Relaxed point defects in TaV2O6 (P1)

Each is one defect in a periodic cell, named by the atoms that it adds and removes. Nearby atoms may have rearranged, and its site needn't be the most stable one. Unless it was free, the lattice is the bulk crystal's, which may come from another functional.

One Ta vacancy (O60Ta9V20, net moment 1 μB), relaxed in r2SCAN+U:
89
Lattice="-2.8965 -9.758 -0.0008 8.5715 2.0114 5.6931 5.726 1.2259 17.0346" pbc="T T T"
O -0.997 -6.16 1.461
O 0.439 -1.451 1.511
V -0.997 -7.981 2.006
V 0.511 -3.026 1.968
O 2.01 -0.032 2.974
O 0.645 -4.92 3.095
V 2.332 -5.233 3.214
V 3.862 -0.266 3.296
O 2.444 -7.017 3.932
O 3.809 -2.148 3.878
O 4.067 0.59 4.793
O 2.614 -4.339 4.882
Ta 3.4 -2.867 5.667
Ta 2.027 -7.641 5.766
O 0.278 -6.947 5.986
O 1.671 -2.11 5.996
O 5.415 -2.124 5.973
O 3.868 -6.838 6.066
O 3.86 -4.18 7.133
O 5.22 0.75 7.117
O 2.067 -6.444 7.609
V 3.989 -6.084 7.58
O 3.565 -1.66 7.553
O 7.265 -1.625 7.615
O 5.89 -6.249 7.779
V 5.405 -1.077 7.802
O 4.125 -7.738 8.642
V 3.52 -3.288 8.832
O 5.549 -2.97 8.763
V 2.058 -8.087 8.879
V 7.239 -3.238 8.904
V 8.765 1.617 8.906
O 3.614 -5.078 9.49
O 5.113 -0.118 9.529
O 7.406 -5.031 9.556
O 8.737 -0.14 9.569
O 2.372 -7.19 10.516
O 3.787 -2.22 10.45
O 6.075 -7.19 10.55
O 7.493 -2.275 10.563
Ta 3.146 -5.716 11.316
Ta 6.868 -5.723 11.355
Ta 4.606 -0.857 11.369
Ta 8.245 -0.822 11.404
O 5.15 -4.946 11.608
O 6.55 -0.024 11.717
O 5.059 -2.119 12.723
O 3.522 -6.972 12.785
O 7.27 -6.998 12.84
O 8.619 -2.039 12.91
O 6.983 -4.479 13.25
O 3.263 -4.441 13.218
V 5.118 -3.87 13.388
O 4.717 0.41 13.424
O 8.393 0.423 13.368
V 8.781 -3.856 13.502
V 10.282 0.941 13.493
V 6.528 0.95 13.68
O 5.238 -5.757 14.395
V 6.912 -6.061 14.549
V 3.2 -6.042 14.472
O 8.945 -5.775 14.463
O 10.412 -0.979 14.461
O 6.547 -0.776 14.547
V 8.402 -1.064 14.703
V 4.639 -1.099 14.834
O 3.475 -7.82 15.052
O 4.779 -2.906 15.201
O 9.987 1.911 15.235
O 8.362 -2.935 15.266
O 8.691 -0.162 16.142
O 7.219 -5.136 16.233
Ta 4.273 -3.669 17.008
Ta 8.007 -3.683 17.047
Ta 9.538 1.354 17.102
O 5.101 -7.437 17.291
O 9.987 -2.941 17.313
O 6.266 -2.898 17.36
O 11.48 2.016 17.391
O 9.747 -0.023 18.477
O 8.395 -4.952 18.555
O 8.118 -2.423 18.924
O 6.698 -7.282 19.083
V 9.957 -1.832 19.128
V 8.555 -6.753 19.213
O 11.513 1.03 20.017
O 10.075 -3.72 20.135
O 12.106 -3.058 21.817
O 13.056 1.523 21.99
